Relaxed structures: Immm LiC(101) on Fd-3m Si(111)

5 cells of LiC(101) on 6 of Si(111), with [1-3-1] along [10-1]; the film is strained by +2.4% and −3.1% in the plane and +0.2% along its normal. The learned potential PET-MAD placed the film on the substrate, for up to three pairs of terminations. DFT then relaxed up to 6 Å on each side of the interface, with the rest of the substrate held and the rest of the film rigid, and the same atoms of each slab alone.

The interface (70 C, 6 H, 70 Li and 96 Si atoms), relaxed in r2SCAN+rVV10:
242
Lattice="-7.6806 0 0 1.9202 -9.9774 0 0 0 60.48" pbc="T T F"
H -5.749 -9.972 7.517
H -1.909 -9.972 7.517
H -3.829 -6.646 7.517
H 0.012 -6.646 7.517
H -5.749 -3.32 7.517
H -1.909 -3.32 7.517
Si -5.752 -9.973 9.011
Si -1.912 -9.973 9.011
Si -3.832 -6.648 9.011
Si 0.009 -6.648 9.011
Si -5.752 -3.322 9.011
Si -1.912 -3.322 9.011
Si -3.833 -8.866 9.767
Si 0.008 -8.866 9.767
Si -5.753 -5.54 9.767
Si -1.913 -5.54 9.767
Si -3.833 -2.215 9.767
Si 0.008 -2.215 9.767
Si -3.831 -8.865 12.116
Si 0.009 -8.865 12.116
Si -5.751 -5.539 12.116
Si -1.911 -5.539 12.116
Si -3.831 -2.214 12.116
Si 0.009 -2.214 12.116
Si -5.751 -7.757 12.896
Si -1.911 -7.757 12.896
Si -3.831 -4.431 12.896
Si 0.01 -4.431 12.896
Si -5.751 -1.106 12.896
Si -1.911 -1.106 12.896
Si -5.76 -7.76 15.243
Si -1.92 -7.76 15.243
Si -3.84 -4.434 15.243
Si 0 -4.434 15.243
Si -5.76 -1.109 15.243
Si -1.92 -1.109 15.243
Si -3.84 -6.652 16.026
Si 0 -6.652 16.026
Si -5.76 -3.326 16.026
Si -1.92 -3.326 16.026
Si -3.84 0 16.026
Si 0 0 16.026
Si -3.84 -6.652 18.378
Si 0 -6.652 18.378
Si -5.76 -3.326 18.378
Si -1.92 -3.326 18.378
Si -3.84 0 18.378
Si 0 0 18.378
Si -3.84 -8.869 19.162
Si 0 -8.869 19.162
Si -5.76 -5.543 19.162
Si -1.92 -5.543 19.162
Si -3.84 -2.217 19.162
Si 0 -2.217 19.162
Si -3.84 -8.869 21.514
Si 0 -8.869 21.514
Si -5.76 -5.543 21.514
Si -1.92 -5.543 21.514
Si -3.84 -2.217 21.514
Si 0 -2.217 21.514
Si -5.76 -7.76 22.298
Si -1.92 -7.76 22.298
Si -3.84 -4.434 22.298
Si 0 -4.434 22.298
Si -5.76 -1.109 22.298
Si -1.92 -1.109 22.298
Si -5.76 -7.76 24.649
Si -1.92 -7.76 24.649
Si -3.84 -4.434 24.649
Si 0 -4.434 24.649
Si -5.76 -1.109 24.649
Si -1.92 -1.109 24.649
Si -3.84 -6.652 25.433
Si 0 -6.652 25.433
Si -5.76 -3.326 25.433
Si -1.92 -3.326 25.433
Si -3.84 0 25.433
Si 0 0 25.433
Si -1.951 -9.971 27.767
Si -0.008 -6.651 27.803
Si -3.808 -6.635 27.797
Si -5.773 -3.353 27.773
Si -1.924 -3.346 27.787
Si -0.012 -0.007 27.78
Si -3.868 -8.85 28.549
Si -0.023 -8.884 28.539
Si -3.861 -2.218 28.484
Si -5.748 -5.565 28.579
Si -0.003 -2.234 28.551
Si -1.9 -5.533 28.671
Si -3.89 -2.292 30.822
Si -0.117 -8.877 30.87
Si -3.772 -8.792 30.892
Si -0.004 -2.238 30.904
Si -5.66 -5.551 30.951
Si -1.948 -5.582 31.063
Si -1.971 -1.146 31.603
Si -5.78 -1.047 31.614
Si -5.827 -7.86 31.653
Si 0.068 -4.462 31.724
Si -1.895 -7.795 31.928
Si -3.828 -4.369 31.919
C -1.933 -1.467 33.417
C 1.443 -7.984 33.472
C -5.801 -0.823 33.453
C 0.482 -4.42 33.574
Li -4.069 -2.238 33.634
Li -5.32 -5.948 33.66
Li -3.259 -8.354 33.919
Li -1.893 -4.132 33.868
Li -0.281 -0.121 34.058
C 0.916 -8.053 34.617
C -1.884 -1.847 34.631
C -6.62 -4.404 34.689
C -5.664 -0.612 34.699
C -2.577 -5.939 34.801
C -3.655 -6.546 34.973
Li -0.439 -6.277 35.144
Li 0.384 -2.365 35.307
Li -3.275 -0.319 35.379
Li -4.33 -4.521 35.504
Li -5.077 -7.728 35.743
Li 0.43 -8.421 36.811
Li -2.225 -2.404 36.751
Li -5.737 -0.431 36.837
Li -6.529 -4.446 36.941
Li -3.014 -6.413 37.051
C 0.107 -6.169 37.548
C -2.609 -0.11 37.51
C -1.011 -6.718 37.615
C -3.413 -4.077 37.575
C -0.241 -2.745 37.586
C -6.823 -2.154 37.567
C -3.705 -0.708 37.591
C -5.257 -8.69 37.655
C -4.13 -8.154 37.704
C -4.499 -4.686 37.678
Li -2.103 -8.426 38.343
Li -1.385 -4.404 38.297
Li -4.812 -2.388 38.316
Li -0.616 -0.43 38.293
Li -5.603 -6.401 38.381
Li -4.652 -8.553 39.877
Li -0.427 -6.558 39.877
Li -3.884 -4.562 39.877
Li 0.341 -2.567 39.877
Li -3.116 -0.571 39.877
C -2.653 -8.779 40.595
C -1.502 -8.314 40.586
C -6.109 -6.784 40.595
C -4.958 -6.318 40.586
C -1.885 -4.788 40.595
C -0.734 -4.323 40.586
C -5.341 -2.793 40.595
C -4.19 -2.327 40.586
C -1.117 -0.798 40.595
C 0.035 -0.332 40.586
Li 0.494 -8.535 41.305
Li -2.963 -6.54 41.305
Li -6.419 -4.544 41.305
Li -2.195 -2.549 41.305
Li -5.651 -0.553 41.305
Li -2.032 -8.686 42.856
Li -5.488 -6.69 42.856
Li -1.264 -4.695 42.856
Li -4.72 -2.699 42.856
Li -0.496 -0.704 42.856
C -0.033 -8.912 43.573
C 1.118 -8.446 43.565
C -3.489 -6.917 43.573
C -2.338 -6.451 43.565
C 0.735 -4.921 43.573
C -5.794 -4.455 43.565
C -2.721 -2.926 43.573
C -1.57 -2.46 43.565
C -6.178 -0.93 43.573
C -5.026 -0.465 43.565
Li -4.567 -8.668 44.284
Li -0.343 -6.672 44.284
Li -3.799 -4.677 44.284
Li 0.425 -2.681 44.284
Li -3.031 -0.686 44.284
Li 0.588 -8.818 45.835
Li -2.868 -6.823 45.835
Li -6.325 -4.827 45.835
Li -2.1 -2.832 45.835
Li -5.557 -0.836 45.835
C -3.943 -8.579 46.544
C 0.282 -6.584 46.544
C -3.174 -4.588 46.544
C -6.631 -2.593 46.544
C -2.407 -0.597 46.544
C -5.094 -9.045 46.552
C -0.87 -7.049 46.552
C -4.326 -5.054 46.552
C -0.102 -3.058 46.552
C -3.558 -1.063 46.552
Li -1.947 -8.8 47.262
Li -5.404 -6.805 47.262
Li -1.179 -4.809 47.262
Li -4.636 -2.814 47.262
Li -0.411 -0.818 47.262
Li -4.462 -8.938 48.804
Li -0.237 -6.943 48.804
Li -3.694 -4.947 48.804
Li 0.531 -2.952 48.804
Li -2.926 -0.956 48.804
C -2.45 -9.212 49.521
C -1.335 -8.659 49.507
C -5.906 -7.217 49.521
C -4.791 -6.663 49.507
C -1.682 -5.221 49.521
C -0.567 -4.668 49.507
C -5.138 -3.226 49.521
C -4.023 -2.672 49.507
C -0.913 -1.23 49.521
C -7.479 -0.677 49.507
Li 0.676 -8.938 50.238
Li -2.781 -6.943 50.238
Li -6.237 -4.948 50.238
Li -2.013 -2.952 50.238
Li -5.469 -0.957 50.238
Li -1.845 -9.069 51.794
Li -5.301 -7.074 51.794
Li -1.077 -5.078 51.794
Li -4.533 -3.083 51.794
Li -0.309 -1.087 51.794
C 0.173 -9.363 52.507
C 1.291 -8.814 52.499
C -3.283 -7.367 52.507
C -2.165 -6.819 52.499
C 0.941 -5.372 52.507
C -5.621 -4.823 52.499
C -2.515 -3.376 52.507
C -1.397 -2.828 52.499
C -5.971 -1.381 52.507
C -4.853 -0.832 52.499
Li -4.355 -9.146 53.03
Li -0.131 -7.15 53.03
Li -3.587 -5.155 53.03
Li -7.043 -3.159 53.03
Li -2.819 -1.164 53.03

The strained slab of Immm LiC(101) alone (70 C and 70 Li atoms), relaxed in r2SCAN+rVV10:
140
Lattice="-7.6806 0 0 1.9202 -9.9774 0 0 0 32" pbc="T T F"
Li -2.22 -8.275 6.538
Li -5.676 -6.279 6.538
Li -1.452 -4.284 6.539
Li -4.908 -2.288 6.538
Li -0.684 -0.293 6.538
C 0.924 -8.041 7.046
C -2.532 -6.045 7.046
C -5.989 -4.049 7.046
C -1.764 -2.054 7.047
C -5.22 -0.059 7.047
C -0.193 -8.594 7.064
C -3.65 -6.598 7.064
C 0.575 -4.603 7.064
C -2.881 -2.607 7.064
C -6.338 -0.611 7.063
Li -4.747 -8.323 7.776
Li -0.522 -6.327 7.777
Li -3.979 -4.332 7.776
Li 0.246 -2.336 7.776
Li -3.21 -0.341 7.777
Li 0.411 -8.461 9.334
Li -3.045 -6.465 9.334
Li -6.502 -4.47 9.334
Li -2.277 -2.474 9.334
Li -5.733 -0.479 9.334
C -4.143 -8.182 10.037
C 0.081 -6.187 10.037
C -3.375 -4.191 10.037
C -6.832 -2.195 10.036
C -2.607 -0.201 10.037
C -5.26 -8.736 10.052
C -1.036 -6.741 10.052
C -4.492 -4.745 10.052
C -0.267 -2.751 10.053
C -3.724 -0.754 10.053
Li -2.135 -8.453 10.759
Li -5.591 -6.457 10.759
Li -1.367 -4.462 10.759
Li -4.824 -2.466 10.759
Li -0.599 -0.471 10.759
Li -4.652 -8.598 12.309
Li -0.427 -6.602 12.309
Li -3.884 -4.607 12.309
Li 0.341 -2.611 12.309
Li -3.116 -0.616 12.309
C -2.653 -8.824 13.026
C -1.501 -8.359 13.018
C -6.109 -6.829 13.026
C -4.958 -6.363 13.018
C -1.885 -4.833 13.026
C -0.733 -4.368 13.018
C -5.341 -2.838 13.026
C -4.19 -2.372 13.018
C -1.117 -0.842 13.026
C 0.035 -0.377 13.018
Li 0.494 -8.58 13.736
Li -2.962 -6.584 13.736
Li -6.419 -4.589 13.736
Li -2.194 -2.594 13.736
Li -5.651 -0.598 13.736
Li -2.032 -8.73 15.288
Li -5.488 -6.735 15.288
Li -1.264 -4.74 15.288
Li -4.72 -2.744 15.288
Li -0.496 -0.749 15.288
C -0.033 -8.957 16.005
C 1.118 -8.491 15.997
C -3.489 -6.961 16.005
C -2.338 -6.496 15.997
C 0.735 -4.966 16.005
C -5.794 -4.5 15.997
C -2.721 -2.971 16.005
C -1.57 -2.505 15.997
C -6.177 -0.975 16.005
C -5.026 -0.509 15.997
Li -4.567 -8.713 16.715
Li -0.343 -6.717 16.715
Li -3.799 -4.722 16.715
Li 0.425 -2.726 16.715
Li -3.031 -0.731 16.715
Li 0.588 -8.863 18.267
Li -2.868 -6.868 18.267
Li -6.325 -4.872 18.267
Li -2.1 -2.877 18.267
Li -5.557 -0.881 18.267
C -5.094 -9.09 18.984
C -3.943 -8.624 18.976
C -0.87 -7.094 18.984
C 0.282 -6.628 18.976
C -4.326 -5.099 18.984
C -3.174 -4.633 18.976
C -0.101 -3.103 18.984
C -6.631 -2.638 18.976
C -3.558 -1.108 18.984
C -2.406 -0.642 18.976
Li -1.947 -8.845 19.694
Li -5.404 -6.85 19.694
Li -1.179 -4.854 19.694
Li -4.636 -2.859 19.694
Li -0.411 -0.863 19.694
Li -4.462 -8.983 21.236
Li -0.237 -6.988 21.236
Li -3.694 -4.992 21.236
Li 0.531 -2.997 21.236
Li -2.926 -1.001 21.236
C -1.334 -8.704 21.938
C -4.791 -6.708 21.938
C -0.566 -4.713 21.938
C -4.023 -2.717 21.938
C -7.479 -0.722 21.938
C -2.45 -9.257 21.953
C -5.906 -7.262 21.953
C -1.681 -5.266 21.953
C -5.138 -3.271 21.953
C -0.913 -1.275 21.953
Li 0.676 -8.983 22.67
Li -2.781 -6.988 22.67
Li -6.237 -4.993 22.67
Li -2.013 -2.997 22.67
Li -5.469 -1.002 22.67
Li -1.845 -9.114 24.226
Li -5.301 -7.119 24.226
Li -1.077 -5.123 24.226
Li -4.533 -3.128 24.226
Li -0.309 -1.132 24.226
C 0.173 -9.408 24.939
C 1.291 -8.859 24.931
C -3.283 -7.412 24.939
C -2.165 -6.864 24.931
C 0.941 -5.417 24.939
C -5.621 -4.868 24.931
C -2.515 -3.421 24.939
C -1.397 -2.873 24.931
C -5.971 -1.426 24.939
C -4.853 -0.877 24.931
Li -4.355 -9.191 25.462
Li -0.131 -7.195 25.462
Li -3.587 -5.2 25.462
Li -7.043 -3.204 25.462
Li -2.819 -1.209 25.462
